Relaxed surfaces of Ti3TcO (P4/mmm)

Miller indices refer to the conventional cell with roughly a = 3.1 Å, c = 7.2 Å. A slab's termination, or an adsorbate's site, needn't be the most stable one. Unless it was free, the lattice is the bulk crystal's, which may come from another functional.

A (001) slab (2 O, 2 Tc and 6 Ti atoms), relaxed in r2SCAN with the first 4 atoms held:
10
Lattice="3.0892 0 0 0 3.0892 0 0 0 26.6008" pbc="T T F"
Ti 0 0 12.284
O 1.545 1.545 12.284
Ti 1.545 1.545 14.317
Tc 0 0 15.767
Ti 1.545 1.545 7.375
Tc 0 0 8.754
Ti 1.545 1.545 10.26
Ti 1.545 1.545 17.243
Ti 0 0 19.032
O 1.545 1.545 19.388
